Relaxed structures from a DFT study of an N vacancy near the interface of Si4O5N2 on Si(001)

They can include metastable forms and reference structures, such as a clean host or a free molecule. Learned potentials proposed many of the starting structures, and made any amorphous part.

A periodic cell (H6N21O54Si154, charge -1), relaxed in r2SCAN:
235
Lattice="11.5491 0 0 0 11.5491 0 -0.5436 -0.5228 28.8671" pbc="T T T"
O 10.919 7.242 0.171
O 0.466 11.474 0.221
Si 10.374 11.46 0.487
Si 9.274 3.836 0.61
Si 4.648 7.471 0.638
Si 2.196 3.549 0.724
O 5.32 6.004 0.786
Si 5.181 3.017 0.879
Si 2.003 11.428 0.905
Si 9.486 7.455 1.019
Si 2.351 7.529 1.06
O 5.683 8.458 1.399
Si 9.59 1.799 1.853
Si 9.633 9.611 1.933
Si 5.632 10.098 1.938
Si 5.511 5.05 2.118
Si 1.83 5.506 2.087
Si 1.921 9.498 2.219
Si 1.938 1.788 2.252
Si 9.409 5.524 2.252
Si 5.544 1.207 2.358
Si 7.619 1.791 3.341
Si 7.622 9.733 3.251
Si 11.427 1.855 3.401
Si 11.456 9.503 3.432
Si 3.693 5.545 3.548
Si 7.427 5.578 3.458
Si 11.434 5.567 3.451
Si 3.839 9.666 3.509
Si 3.757 1.8 3.719
Si 7.522 7.675 4.616
Si 3.78 7.614 4.746
Si 7.635 -0.064 4.799
Si 7.576 3.673 4.813
Si 11.425 7.552 4.765
Si 11.414 11.451 4.769
Si 11.429 3.702 4.867
Si 3.711 3.728 5.005
Si 3.688 11.432 5.002
Si 1.817 7.581 6.118
Si 5.682 7.601 6.127
Si 9.446 7.583 6.069
Si 9.521 -0.11 6.178
Si 5.689 3.693 6.248
Si 9.486 3.717 6.203
Si 1.724 11.426 6.228
Si 5.697 11.432 6.192
Si 1.763 3.713 6.285
Si 5.683 5.676 7.529
Si 9.472 5.685 7.514
Si 1.745 9.482 7.522
Si 5.653 9.5 7.534
Si 9.481 9.488 7.499
Si 1.763 1.774 7.603
Si 5.66 1.765 7.587
Si 9.499 1.788 7.571
Si 1.784 5.689 7.56
Si 3.714 1.761 8.916
Si 7.572 1.765 8.936
Si -0.155 5.687 8.915
Si 3.734 5.666 8.902
Si 7.574 5.668 8.922
Si -0.157 9.491 8.895
Si 3.683 9.509 8.859
Si 7.57 9.503 8.897
Si -0.144 1.777 8.956
Si 3.711 3.699 10.241
Si 7.55 3.706 10.247
Si -0.147 -0.157 10.311
Si 3.684 -0.159 10.28
Si 7.552 -0.151 10.316
Si -0.143 3.721 10.263
Si -0.147 7.613 10.287
Si 3.687 7.618 10.254
Si 7.561 7.603 10.277
Si 1.794 3.678 11.62
Si 5.625 3.704 11.61
Si 9.464 3.665 11.593
Si 9.484 7.626 11.635
Si 5.609 7.675 11.609
Si 1.787 -0.162 11.687
Si 5.589 -0.15 11.658
Si 9.481 -0.146 11.681
Si 1.775 7.579 11.661
Si 9.498 5.625 12.836
Si 5.555 5.707 12.843
Si 1.76 1.773 13.049
Si 5.58 1.775 13.004
Si 9.459 1.78 13.042
Si 1.771 5.599 12.96
Si 1.819 9.477 13.089
Si 5.632 9.537 13.113
Si 9.464 9.51 13.084
Si 7.532 5.78 14.04
Si -0.201 5.447 14.249
Si 3.708 5.681 14.307
Si -0.174 1.724 14.435
Si 7.493 1.737 14.375
Si 3.688 1.826 14.428
Si -0.14 9.431 14.41
Si 3.727 9.472 14.532
Si 7.567 9.637 14.522
Si 7.334 3.867 15.288
Si -0.123 7.369 15.534
Si 7.535 7.555 15.588
Si 3.617 3.815 15.749
Si -0.188 -0.22 15.816
Si 3.737 -0.085 15.818
Si -0.261 3.621 15.84
Si 3.737 7.482 15.874
Si 7.616 0.001 16.064
Si 9.063 3.862 16.759
Si 5.626 4.452 16.803
Si 9.484 7.086 16.78
Si 5.78 6.806 16.943
Si 1.687 6.876 16.931
Si 1.746 0.192 17.026
H 1.734 1.691 17.047
Si 1.707 4.371 17.074
Si 5.568 -0.03 17.326
N 9.277 5.432 17.421
Si 9.669 -0.027 17.486
O 8.292 2.768 17.796
O 1.363 7.829 18.237
O 5.343 10.119 18.222
O 6.035 3.961 18.356
N 9.75 7.639 18.422
O 10.221 1.129 18.549
N 5.632 1.351 18.452
O 6.27 6.988 18.505
O 9.454 10.241 18.466
Si 6.889 2.603 18.624
O 1.981 3.711 18.565
Si 9.675 6.012 18.959
Si 1.825 -0.05 19.361
Si 9.36 8.941 19.426
O 11.105 5.446 19.474
N 3.539 -0.101 19.63
O 3.393 8.668 19.578
Si 4.406 9.941 19.564
Si 1.783 8.37 19.695
Si 4.519 1.323 19.818
Si 7.11 7.068 19.891
N 1.022 1.489 19.962
Si 1.902 3.04 20.046
N 7.774 8.67 20.026
N 1.156 9.989 20.034
Si 10.844 1.327 20.056
O 7.389 2.313 20.127
N 8.452 5.928 20.129
N 3.458 2.52 20.601
O 1.319 7.105 20.694
O 7.536 -0.307 20.83
Si 0.408 5.7 20.84
O 10.348 9.021 20.764
O 5.388 9.706 20.826
O 10.575 -0.012 20.911
O 10.131 2.497 20.934
H 6.107 6.839 20.931
O 1.291 4.293 20.983
Si 6.991 9.739 21.093
Si -0.124 10.191 21.169
Si 7.027 1.181 21.256
N 5.347 1.159 21.369
Si 8.966 5.648 21.743
N 10.699 5.854 22.042
H 2.885 0.498 22.104
Si 3.854 1.597 22.106
O 8.571 4.153 22.219
Si 9.22 2.679 22.293
O 7.974 1.646 22.478
O 8.056 6.705 22.566
O 7.278 9.266 22.628
O 0.541 10.366 22.64
Si 7.177 7.811 23.348
O 5.592 7.412 23.351
O 10.118 2.482 23.614
O 3.908 2.024 23.679
Si 10.893 6.106 23.744
H 1.002 4.489 23.778
O 10.746 7.688 24.109
Si 0.948 10.875 24.153
N 0.774 5.33 24.294
O 3.155 8.01 24.27
O 2.442 -0.062 24.394
H 7.034 4.354 24.365
O 9.556 5.506 24.463
O -0.043 0.517 24.579
Si 4.638 7.446 24.664
Si 3.515 1.032 24.959
Si 10.418 1.637 24.964
N 7.75 7.742 24.96
N 0.789 9.458 25.078
N 7.062 4.919 25.202
O 4.555 5.949 25.326
Si 8.315 6.074 25.351
Si 2.088 8.423 25.447
Si 10.823 8.734 25.361
O 4.831 0.256 25.489
O 9.685 9.88 25.452
O 9.125 0.882 25.582
N 5.264 8.522 25.846
Si 1.271 5.458 25.949
O 11.005 2.687 26.032
O 1.654 7.008 26.088
Si 6.923 8.801 26.092
N 7.154 10.528 26.142
O 2.967 1.953 26.166
Si 5.678 5.117 26.193
Si 8.808 10.994 26.276
O 2.42 4.439 26.455
O 2.824 9.238 26.604
Si 5.843 -0.009 26.763
O 10.832 7.914 26.751
N 5.046 3.669 26.864
N -0.074 5.203 26.996
N 8.826 6.171 26.965
Si 3.365 3.266 27.081
O 6.578 1.397 27.181
Si 4.243 8.762 27.228
Si -0.446 3.569 27.384
O 6.275 5.994 27.43
Si 10.426 6.49 27.433
O 7.319 8.356 27.613
O 9.219 11.027 27.844
O 4.043 7.308 27.923
Si 6.054 2.735 27.972
Si 7.583 6.776 27.994
O 0.671 2.86 28.298
O 9.776 3.521 28.261
H 1.298 7.122 28.546
O 7.338 3.48 28.627
Si 4.484 10.533 28.642
N 3.183 2.926 28.79
O 2.84 11.007 28.843

A periodic cell (H6N21O54Si154, net moment 1 μB), relaxed in r2SCAN:
235
Lattice="11.5491 0 0 0 11.5491 0 -0.5436 -0.5228 28.8671" pbc="T T T"
O 3.396 11.54 0.042
O 10.923 7.247 0.17
O 0.467 11.44 0.213
Si 10.376 11.451 0.477
Si 9.281 3.847 0.589
Si 4.612 7.408 0.613
Si 2.184 3.555 0.7
Si 5.171 3.093 0.815
O 5.289 5.949 0.751
Si 1.985 11.415 0.923
Si 9.489 7.448 1.015
Si 2.326 7.511 1.055
O 5.7 8.338 1.391
Si 9.605 1.796 1.822
Si 9.639 9.6 1.927
Si 5.648 9.893 1.995
Si 5.51 5.063 2.129
Si 1.816 5.49 2.085
Si 1.909 1.788 2.229
Si 9.415 5.516 2.244
Si 1.912 9.478 2.222
Si 5.549 1.359 2.289
Si 7.655 1.742 3.315
Si 7.655 9.688 3.285
Si 11.415 1.847 3.402
Si 11.451 9.486 3.439
Si 3.681 5.518 3.545
Si 7.437 5.559 3.451
Si 11.429 5.552 3.455
Si 3.814 9.61 3.537
Si 3.727 1.737 3.687
Si 7.526 7.636 4.642
Si 7.563 3.644 4.796
Si 11.423 7.533 4.769
Si 3.778 7.566 4.773
Si 11.414 11.438 4.765
Si 7.631 11.459 4.803
Si 11.425 3.687 4.867
Si 3.725 3.684 4.98
Si 3.697 11.394 5.005
Si 1.81 7.559 6.129
Si 5.683 7.576 6.143
Si 9.453 7.56 6.081
Si 5.688 3.665 6.243
Si 9.479 3.691 6.194
Si 1.724 11.408 6.224
Si 5.7 11.413 6.201
Si 9.525 11.424 6.177
Si 1.77 3.681 6.269
Si 5.682 5.647 7.534
Si 9.466 5.657 7.513
Si 1.747 9.466 7.524
Si 5.654 9.48 7.541
Si 9.48 9.472 7.501
Si 5.661 1.747 7.593
Si 1.766 1.754 7.603
Si 9.496 1.77 7.571
Si 1.791 5.658 7.554
Si 3.713 1.745 8.92
Si 7.572 1.748 8.94
Si 3.734 5.646 8.905
Si 7.574 5.647 8.926
Si -0.153 5.658 8.907
Si -0.157 9.477 8.894
Si 3.683 9.495 8.864
Si 7.572 9.488 8.902
Si -0.143 1.76 8.953
Si 3.712 3.682 10.246
Si -0.146 -0.171 10.311
Si 3.685 -0.173 10.285
Si 7.552 -0.165 10.32
Si -0.142 3.702 10.264
Si 7.551 3.689 10.252
Si -0.146 7.593 10.277
Si 3.688 7.601 10.254
Si 7.56 7.586 10.278
Si 1.794 3.665 11.622
Si 5.625 3.691 11.614
Si 9.466 3.651 11.595
Si 9.487 7.612 11.631
Si 5.609 7.664 11.61
Si 1.787 -0.173 11.689
Si 5.589 -0.161 11.662
Si 9.482 -0.158 11.683
Si 1.773 7.565 11.658
Si 9.499 5.614 12.836
Si 5.555 5.696 12.845
Si 5.58 1.765 13.009
Si 9.461 1.768 13.045
Si 1.77 5.589 12.96
Si 1.76 1.762 13.053
Si 1.818 9.465 13.087
Si 5.632 9.527 13.115
Si 9.465 9.498 13.083
Si 7.533 5.774 14.039
Si -0.201 5.44 14.251
Si 3.707 5.674 14.307
Si -0.173 1.717 14.439
Si 7.495 1.73 14.377
Si 3.688 1.819 14.432
Si -0.139 9.423 14.411
Si 3.726 9.465 14.532
Si 7.568 9.63 14.522
Si 7.335 3.861 15.287
Si -0.123 7.363 15.536
Si 7.535 7.549 15.587
Si 3.615 3.81 15.75
Si -0.185 -0.226 15.816
Si 3.737 -0.092 15.82
Si -0.261 3.617 15.843
Si 3.736 7.476 15.872
Si 7.618 -0.005 16.066
Si 9.062 3.858 16.761
Si 5.625 4.45 16.799
Si 9.483 7.081 16.782
Si 5.779 6.804 16.943
Si 1.688 6.876 16.934
Si 1.747 0.189 17.029
H 1.736 1.687 17.04
Si 1.706 4.371 17.077
Si 5.57 -0.033 17.328
N 9.272 5.428 17.425
Si 9.673 -0.029 17.485
O 8.291 2.762 17.793
O 1.369 7.836 18.236
O 5.343 10.119 18.226
O 6.034 3.963 18.351
N 9.748 7.638 18.421
O 10.225 1.127 18.547
N 5.634 1.351 18.45
O 6.265 6.99 18.504
O 9.46 10.24 18.464
Si 6.888 2.606 18.621
O 1.98 3.715 18.568
Si 9.669 6.013 18.963
Si 1.825 -0.046 19.366
Si 9.362 8.943 19.425
O 11.098 5.446 19.477
N 3.539 -0.097 19.633
O 3.396 8.672 19.586
Si 4.408 9.946 19.57
Si 1.786 8.375 19.696
Si 4.519 1.327 19.815
Si 7.104 7.079 19.891
N 1.023 1.494 19.964
Si 1.902 3.045 20.049
N 7.774 8.678 20.022
N 1.157 9.994 20.041
Si 10.845 1.331 20.055
O 7.385 2.33 20.128
N 8.447 5.941 20.136
N 3.46 2.526 20.601
O 1.319 7.109 20.692
O 7.542 -0.291 20.817
Si 0.406 5.707 20.837
O 10.346 9.026 20.765
O 5.393 9.716 20.832
O 10.58 -0.004 20.92
O 10.125 2.506 20.922
H 6.104 6.856 20.935
O 1.289 4.299 20.987
Si 6.998 9.756 21.085
Si -0.126 10.194 21.173
Si 7.028 1.192 21.251
N 5.349 1.162 21.366
Si 8.962 5.665 21.747
N 10.698 5.877 22.042
H 2.883 0.512 22.11
Si 3.86 1.604 22.102
O 8.574 4.17 22.226
Si 9.217 2.692 22.281
O 7.973 1.658 22.476
O 8.049 6.716 22.585
O 7.302 9.293 22.623
O 0.533 10.359 22.653
O 5.592 7.483 23.376
Si 7.186 7.846 23.351
O 10.123 2.496 23.598
O 3.93 2.024 23.68
Si 10.902 6.146 23.735
H 1.06 4.572 23.756
O 10.755 7.727 24.106
Si 0.949 10.89 24.152
H 7.036 4.395 24.348
N 0.791 5.388 24.291
O 3.164 8.086 24.317
O 2.447 -0.055 24.395
O 9.575 5.542 24.471
O -0.034 0.539 24.577
Si 4.644 7.51 24.689
Si 10.425 1.66 24.947
Si 3.516 1.042 24.953
N 7.753 7.773 24.969
N 0.797 9.495 25.117
N 7.066 4.953 25.19
O 4.559 6.004 25.333
Si 8.324 6.103 25.343
Si 10.83 8.76 25.365
O 9.689 9.903 25.45
O 4.816 0.257 25.523
Si 2.099 8.478 25.5
O 9.135 0.911 25.585
Si 1.279 5.505 25.943
N 5.273 8.57 25.895
O 11.009 2.719 26.008
O 1.671 7.051 26.123
Si 6.941 8.827 26.109
O 2.965 1.977 26.151
Si 5.683 5.157 26.175
N 7.167 10.554 26.152
Si 8.823 11.021 26.269
O 2.427 4.475 26.437
O 2.84 9.286 26.672
Si 5.861 0.013 26.762
N 5.048 3.7 26.833
O 10.828 7.935 26.754
Si 3.364 3.296 27.044
N -0.064 5.228 26.99
N 8.828 6.185 26.962
O 6.58 1.42 27.184
Si 4.258 8.786 27.279
Si -0.443 3.592 27.359
O 6.274 6.016 27.432
Si 10.428 6.507 27.427
O 7.337 8.377 27.631
O 9.223 11.042 27.842
Si 6.063 2.779 27.934
O 4.036 7.314 27.924
Si 7.589 6.788 27.991
O 9.781 3.541 28.245
O 0.663 2.865 28.278
H 1.29 7.114 28.538
O 7.343 3.505 28.613
Si 4.493 10.582 28.732
N 3.171 2.956 28.76

A periodic cell (H6N21O54Si154, charge +1), relaxed in r2SCAN:
235
Lattice="11.5491 0 0 0 11.5491 0 -0.5436 -0.5228 28.8671" pbc="T T T"
O 10.934 7.267 0.178
O 0.416 11.372 0.188
Si 10.332 11.44 0.474
Si 9.296 3.847 0.568
Si 2.187 3.571 0.685
Si 4.633 7.505 0.674
Si 5.187 3.109 0.799
O 5.418 6.105 0.875
Si 1.929 11.44 0.874
Si 9.493 7.443 1.017
Si 2.341 7.499 1.074
O 5.636 8.622 1.348
Si 9.612 1.778 1.8
Si 9.639 9.575 1.945
Si 5.566 1.011 1.965
Si 1.824 5.476 2.095
Si 1.869 1.784 2.192
Si 5.532 5.074 2.161
Si 9.43 5.499 2.233
Si 1.927 9.487 2.199
Si 5.663 9.792 2.478
Si 7.626 1.587 3.201
Si 11.401 1.82 3.401
Si 11.467 9.464 3.439
Si 3.769 1.576 3.52
Si 7.47 5.471 3.473
Si 11.434 5.522 3.458
Si 7.77 9.565 3.456
Si 3.682 5.445 3.553
Si 3.696 9.499 3.707
Si 7.547 3.508 4.742
Si 7.548 7.505 4.729
Si 11.432 7.5 4.77
Si 7.649 11.418 4.842
Si 11.419 11.413 4.767
Si 3.772 3.533 4.885
Si 11.428 3.648 4.862
Si 3.752 7.435 4.86
Si 3.691 11.37 5.035
Si 9.486 7.498 6.121
Si 1.807 3.594 6.214
Si 5.692 3.586 6.214
Si 9.468 3.61 6.166
Si 1.784 7.492 6.174
Si 5.682 7.509 6.188
Si 1.713 11.39 6.243
Si 5.703 11.369 6.219
Si 9.546 11.396 6.203
Si 1.804 5.564 7.545
Si 5.681 5.563 7.536
Si 9.466 5.574 7.511
Si 1.753 9.429 7.528
Si 9.484 9.431 7.511
Si 1.766 1.723 7.619
Si 5.665 1.702 7.605
Si 9.508 1.733 7.593
Si 5.654 9.434 7.557
Si 3.716 1.707 8.93
Si 7.577 1.71 8.949
Si -0.146 5.577 8.899
Si 3.735 5.588 8.909
Si 7.575 5.593 8.925
Si -0.151 9.441 8.9
Si 3.683 9.457 8.874
Si 7.575 9.45 8.91
Si -0.137 1.728 8.974
Si 3.713 3.639 10.26
Si 7.553 3.648 10.264
Si -0.139 3.657 10.291
Si -0.141 7.537 10.257
Si 7.559 7.541 10.272
Si 3.688 7.555 10.25
Si -0.143 11.34 10.321
Si 3.686 11.34 10.293
Si 7.553 11.348 10.327
Si 1.798 3.631 11.639
Si 9.464 3.619 11.61
Si 5.627 3.66 11.624
Si 5.609 7.63 11.607
Si 9.491 7.575 11.618
Si 1.788 -0.204 11.697
Si 5.59 -0.19 11.667
Si 9.482 -0.187 11.687
Si 1.771 7.527 11.652
Si 9.496 5.589 12.837
Si 5.553 5.669 12.847
Si 5.58 1.736 13.016
Si 1.77 5.561 12.965
Si 1.76 1.731 13.064
Si 9.459 1.737 13.053
Si 1.816 9.431 13.085
Si 5.632 9.496 13.113
Si 9.466 9.465 13.076
Si 7.531 5.757 14.04
Si -0.205 5.424 14.25
Si 3.706 5.656 14.309
Si -0.176 1.697 14.444
Si 7.493 1.711 14.383
Si 3.688 1.798 14.439
Si -0.143 9.403 14.409
Si 3.725 9.443 14.53
Si 7.569 9.609 14.517
Si 7.331 3.846 15.288
Si -0.13 7.347 15.537
Si 7.53 7.532 15.587
Si -0.186 -0.244 15.816
Si 3.737 -0.114 15.822
Si -0.271 3.605 15.838
Si 3.61 3.795 15.751
Si 3.733 7.461 15.871
Si 7.619 -0.024 16.065
Si 9.057 3.852 16.765
Si 5.62 4.443 16.796
Si 9.476 7.072 16.785
Si 5.774 6.796 16.947
Si 1.682 6.873 16.932
Si 1.746 0.177 17.027
H 1.738 1.677 17.024
Si 1.691 4.372 17.061
Si 5.572 -0.045 17.329
N 9.26 5.421 17.433
Si 9.672 -0.035 17.484
O 8.288 2.752 17.789
O 1.368 7.837 18.233
O 5.341 10.114 18.233
O 6.029 3.959 18.346
N 5.637 1.346 18.442
N 9.736 7.636 18.421
O 10.219 1.123 18.544
O 6.257 6.992 18.508
O 9.46 10.239 18.465
Si 6.885 2.605 18.617
O 1.94 3.726 18.554
Si 9.652 6.014 18.97
Si 1.817 -0.041 19.365
Si 9.356 8.943 19.426
O 11.08 5.449 19.486
N 3.534 -0.092 19.628
O 3.391 8.676 19.592
Si 4.402 9.95 19.576
Si 1.781 8.379 19.694
Si 4.512 1.334 19.796
Si 7.091 7.097 19.896
N 1.01 1.499 19.96
Si 1.878 3.055 20.032
N 7.765 8.695 20.021
N 1.151 9.998 20.042
Si 10.832 1.332 20.054
O 7.375 2.351 20.129
N 8.433 5.961 20.15
N 3.446 2.547 20.554
O 1.312 7.115 20.691
O 7.525 -0.264 20.811
Si 0.397 5.718 20.837
O 10.341 9.027 20.767
O 5.386 9.73 20.84
O 10.574 0.001 20.928
O 10.108 2.511 20.915
H 6.091 6.882 20.944
O 1.276 4.306 20.985
Si 6.993 9.78 21.08
Si -0.131 10.197 21.174
Si 7.01 1.217 21.252
N 5.329 1.196 21.362
Si 8.954 5.691 21.759
N 10.694 5.908 22.049
H 2.874 0.549 22.093
Si 3.828 1.662 22.059
O 8.571 4.194 22.234
Si 9.204 2.711 22.273
O 7.956 1.683 22.479
O 8.037 6.736 22.608
O 7.314 9.327 22.62
O 0.531 10.358 22.659
O 5.586 7.557 23.409
Si 7.187 7.889 23.356
O 3.827 2.157 23.618
O 10.115 2.522 23.588
H 1.117 4.666 23.741
Si 10.907 6.193 23.735
O 10.76 7.776 24.117
Si 0.953 10.918 24.142
N 0.803 5.452 24.297
O 2.447 -0.006 24.382
H 7.03 4.446 24.36
O 3.171 8.172 24.359
O 9.586 5.588 24.485
O -0.034 0.566 24.559
Si 4.647 7.592 24.724
Si 3.504 1.13 24.87
Si 10.44 1.698 24.932
N 7.752 7.823 24.979
N 0.808 9.546 25.149
N 7.064 5.011 25.198
O 4.887 0.387 25.298
Si 8.33 6.155 25.343
O 4.557 6.089 25.371
Si 10.841 8.803 25.378
Si 2.108 8.535 25.547
O 9.694 9.941 25.465
O 9.16 0.961 25.608
Si 1.29 5.555 25.947
N 5.278 8.655 25.941
O 11.045 2.761 25.981
O 3.017 1.999 26.149
Si 6.954 8.89 26.113
N 7.165 10.622 26.113
Si 5.687 5.229 26.184
O 1.699 7.096 26.163
Si 8.827 11.069 26.264
O 2.428 4.505 26.434
Si 5.863 0.148 26.579
O 2.852 9.337 26.734
N 5.049 3.774 26.847
O 10.843 7.974 26.768
Si 3.374 3.335 27.033
N -0.056 5.265 26.992
N 8.835 6.229 26.965
O 6.608 1.514 27.081
Si -0.432 3.624 27.337
Si 4.285 8.871 27.337
O 6.28 6.081 27.446
Si 10.437 6.543 27.429
O 7.371 8.442 27.633
O 9.169 -0.494 27.851
Si 6.078 2.826 27.899
Si 7.604 6.847 27.986
O 4.079 7.407 27.989
O 9.784 3.535 28.214
O 0.675 2.898 28.26
H 1.339 7.09 28.545
Si 4.379 10.913 28.518
O 7.343 3.531 28.623
O 2.734 -0.4 28.784
N 3.186 2.988 28.759

A periodic cell (H6N21O54Si154, charge +3), relaxed in r2SCAN:
235
Lattice="11.5491 0 0 0 11.5491 0 -0.5436 -0.5228 28.8671" pbc="T T T"
O 10.912 7.282 0.154
O 0.356 11.367 0.316
O 3.312 11.33 0.426
Si 9.291 3.787 0.515
O 5.153 6.154 0.535
Si 10.253 11.413 0.488
Si 2.206 3.595 0.612
Si 4.611 7.688 0.582
Si 5.211 3.36 0.797
Si 2.291 7.668 0.933
Si 9.459 7.422 0.968
Si 4.799 11.301 1.109
Si 1.776 11.388 1.158
Si 9.544 1.781 1.826
O 5.476 8.09 1.922
Si 9.543 9.554 1.95
Si 5.469 5.343 1.971
Si 1.795 5.591 1.962
Si 1.801 1.891 2.233
Si 9.343 5.489 2.187
Si 5.457 1.632 2.271
Si 1.796 9.431 2.385
Si 5.572 9.608 2.497
Si 7.597 1.748 3.312
Si 11.326 1.876 3.42
Si 7.378 5.628 3.398
Si 11.389 5.57 3.369
Si 3.638 5.608 3.454
Si 11.316 9.466 3.519
Si 7.684 9.647 3.465
Si 3.61 1.8 3.691
Si 3.61 9.614 3.811
Si 7.486 3.693 4.75
Si 7.509 7.598 4.741
Si 11.353 -0.088 4.797
Si 11.365 3.742 4.849
Si 11.343 7.494 4.8
Si 7.583 -0.043 4.858
Si 3.667 3.78 4.936
Si 3.686 7.516 4.888
Si 3.625 -0.041 5.099
Si 5.651 -0.097 6.245
Si 9.477 -0.082 6.219
Si 1.717 3.723 6.243
Si 5.625 3.703 6.216
Si 9.409 3.736 6.164
Si 1.714 7.55 6.187
Si 9.416 7.542 6.155
Si 5.631 7.575 6.192
Si 1.643 -0.089 6.283
Si 1.7 9.487 7.55
Si 9.441 9.494 7.52
Si 1.711 1.819 7.625
Si 5.613 1.804 7.604
Si 9.451 1.829 7.576
Si 5.633 5.649 7.563
Si 9.42 5.646 7.558
Si 1.728 5.655 7.596
Si 5.606 9.5 7.561
Si 3.668 1.772 8.929
Si 7.53 1.782 8.942
Si 3.686 5.65 8.922
Si 7.525 5.65 8.95
Si 11.344 5.654 8.943
Si 3.644 9.509 8.881
Si 7.53 9.507 8.91
Si 11.348 9.502 8.912
Si 11.354 1.804 8.967
Si -0.178 -0.141 10.309
Si 3.652 -0.148 10.289
Si 7.517 -0.138 10.31
Si -0.178 3.717 10.302
Si 3.672 3.699 10.265
Si 7.514 3.704 10.273
Si -0.18 7.605 10.279
Si 3.653 7.607 10.26
Si 7.522 7.599 10.275
Si 1.763 3.673 11.646
Si 5.593 3.696 11.629
Si 9.428 3.654 11.615
Si 9.452 7.624 11.626
Si 5.583 7.671 11.614
Si 1.753 -0.157 11.689
Si 5.566 -0.149 11.663
Si 9.449 -0.144 11.67
Si 1.741 7.58 11.659
Si 9.474 5.628 12.826
Si 5.519 5.703 12.844
Si 5.554 1.776 13.014
Si 9.44 1.766 13.041
Si 1.753 5.609 12.956
Si 1.744 1.766 13.056
Si 1.802 9.476 13.08
Si 5.607 9.534 13.105
Si 9.441 9.51 13.062
Si 7.514 5.778 14.046
Si -0.223 5.45 14.243
Si 3.685 5.685 14.32
Si -0.193 1.708 14.44
Si 7.484 1.722 14.382
Si 3.667 1.815 14.444
Si -0.164 9.432 14.396
Si 3.71 9.469 14.53
Si 7.554 9.632 14.51
Si 7.303 3.858 15.272
Si -0.124 7.374 15.513
Si 7.515 7.556 15.578
Si 3.603 3.811 15.74
Si -0.183 -0.234 15.806
Si 3.729 -0.098 15.819
Si -0.259 3.622 15.807
Si 3.73 7.488 15.878
Si 7.619 -0.016 16.047
Si 9.061 3.857 16.742
Si 5.617 4.445 16.811
Si 9.482 7.085 16.772
Si 1.673 6.895 16.938
Si 1.742 0.168 17.039
H 1.711 1.667 17.027
Si 5.777 6.802 16.958
Si 1.696 4.38 17.067
Si 5.581 -0.048 17.315
N 9.294 5.425 17.385
Si 9.684 -0.045 17.49
O 8.302 2.758 17.756
O 1.344 7.861 18.223
O 5.37 10.099 18.194
O 6.052 3.946 18.342
N 5.653 1.34 18.414
N 9.766 7.628 18.4
O 10.241 1.117 18.527
O 1.967 3.691 18.528
O 6.299 6.959 18.5
O 9.457 10.222 18.45
Si 6.908 2.585 18.607
Si 9.709 5.998 18.938
Si 1.848 -0.066 19.38
O 11.147 5.439 19.429
Si 9.378 8.925 19.423
O 3.413 8.655 19.525
Si 4.43 9.924 19.541
N 3.568 -0.115 19.594
Si 1.807 8.37 19.688
Si 4.543 1.311 19.782
N 1.047 1.473 19.946
Si 7.144 7.034 19.892
Si 10.87 1.311 20.039
Si 1.922 3.026 20.017
N 7.796 8.641 20.016
O 7.428 2.283 20.095
N 8.496 5.893 20.106
N 1.193 9.982 20.074
N 3.487 2.52 20.54
O 1.369 7.088 20.663
O 10.372 9.006 20.75
O 7.552 -0.33 20.817
Si 0.456 5.69 20.797
O 5.404 9.681 20.803
O 10.598 -0.024 20.896
O 10.155 2.49 20.891
H 6.143 6.792 20.929
O 1.334 4.285 20.951
Si 7.006 9.716 21.076
Si 7.052 1.163 21.236
Si -0.113 10.177 21.188
N 5.37 1.162 21.334
Si 9.037 5.613 21.715
Si 3.873 1.623 22.049
N 10.77 5.854 22.014
H 2.91 0.519 22.062
O 8.639 4.133 22.222
Si 9.262 2.648 22.262
O 8.002 1.633 22.454
O 8.118 6.661 22.531
O 7.294 9.226 22.607
O 0.495 10.348 22.69
Si 7.23 7.758 23.294
O 5.65 7.338 23.351
O 3.895 2.092 23.613
O 10.185 2.414 23.558
H 1.425 4.893 23.701
Si 10.989 6.157 23.703
O 10.798 7.741 24.057
Si 0.99 10.871 24.169
O 2.49 -0.065 24.326
H 7.106 4.324 24.316
N 0.899 5.497 24.319
O 3.247 8.046 24.357
O 9.695 5.496 24.45
O 0.036 0.522 24.674
Si 4.719 7.43 24.671
Si 3.553 1.046 24.848
Si 10.47 1.649 24.945
N 7.868 7.682 24.888
N 0.909 9.461 25.144
N 7.149 4.886 25.157
O 4.914 0.258 25.255
Si 8.418 6.028 25.292
Si 10.93 8.734 25.336
O 4.622 5.946 25.364
O 9.812 9.895 25.452
O 9.178 0.909 25.601
Si 2.244 8.501 25.571
N 5.419 8.533 25.786
O 10.955 2.774 25.991
Si 1.389 5.564 25.971
Si 7.1 8.763 25.98
N 7.281 10.491 25.957
O 3.042 1.904 26.128
Si 5.769 5.072 26.146
Si 8.893 10.993 26.22
O 1.887 7.079 26.289
O 2.502 4.452 26.376
Si 5.839 -0.259 26.491
O 3.03 9.429 26.649
O 10.904 7.888 26.712
N 5.128 3.585 26.761
N 8.888 6.113 26.929
Si 3.417 3.257 26.971
N 0.039 5.251 27.01
Si 4.576 9.275 27.08
Si -0.384 3.616 27.336
O 6.23 1.048 27.397
O 6.305 5.98 27.404
Si 10.472 6.491 27.411
O 7.484 8.354 27.516
O 9.172 11.004 27.834
Si 6.06 2.605 27.881
Si 7.635 6.764 27.907
O 0.741 2.812 28.172
O 7.5 3.192 28.328
O 4.578 8.226 28.341
O 9.947 3.636 28.383
H 1.14 7.462 28.502
N 3.205 3.007 28.711
